Crystal record: Y4HfZrN6 (C2/m)

Y4HfZrN6 was modelled from Y2HfN3 (Immm; itself a constructed crystal) by replacing 50% of the Hf by Zr in an ordered pattern.

Method
r2SCAN: meta-GGA DFT (our DFT code), gave the structure
HSE06: hybrid DFT (our DFT code), relaxed for itself
PBEsol: plane-wave DFT (our DFT code), relaxed for itself
MACE-MPA-0: machine-learned potential, relaxed for itself

Computing times, on virtual CPUs of a shared AMD EPYC server
Method | k-points | One run
r2SCAN (our DFT code) | 6×6×6 | 75 s on 1 CPU
PBEsol (our DFT code) | 6×6×6 | 46 s on 1 CPU
SCAN+rVV10 (VASP) | 6×6×6 | not given
r2SCAN+SOC (our DFT code) | 6×6×6 | 2 min on 2 CPUs
HSEsol (our DFT code) | 6×6×6 | 99 s on 6 CPUs
HSE06 (our DFT code) | 6×6×6 | 1.7 min on 6 CPUs
MACE-MPA-0 | n/a | under 1 s on 1 CPU
One run is the wall time to compute the 12-atom cell from scratch, at fixed geometry with those k-points, plus any analysis of its bands, orbitals and charges, which differs between methods.

HSE06 tends to make a metal's bands too wide and its moments too large, so a GGA is often nearer to measurement. The density of states is a broadened average over interpolated bands, and can be 20% or more from the value at the Fermi level itself.

Structure
The crystal is monoclinic (C2/m). Its primitive cell in POSCAR format:
Y4HfZrN6
1.0
3.3503 4.7698 0
3.3508 -4.7701 0
-1.6752 -2.3849 -5.0716
N Y Zr Hf
6 4 1 1
Direct
0.2536 0.747 0
0.7464 0.253 0
0.5938 0.7478 0.6927
0.0989 0.2522 0.6927
0.9011 0.7478 0.3073
0.4062 0.2522 0.3073
0.1666 0.5 0.3332
0.6668 0 0.3335
0.3332 0 0.6665
0.8334 0.5 0.6668
0 0 0
0.5 0.5 0

Properties
Property | r2SCAN | HSE06 | PBEsol | MACE-MPA-0
Formation energy (eV/atom) | −1.976 | −1.844 | −1.896 | −1.777
Volume per atom (Å³) | 13.51 | 13.38 | 13.21 | 13.68
Bulk modulus (GPa) | n/a | 204 | 204 | 185
Density of states within 0.4 eV of E_F (states/eV per atom) | 0.19 | 0.16 | 0.19 | n/a
Shear modulus (GPa) | n/a | 154 | 150 | 129
Debye temperature from elasticity (K) | n/a | 633 | 625 | 584

It has no band gap in r2SCAN. It has none in HSEsol or HSE06 either.

Stability
At 0 K, r2SCAN finds no imaginary vibration at the zone centre.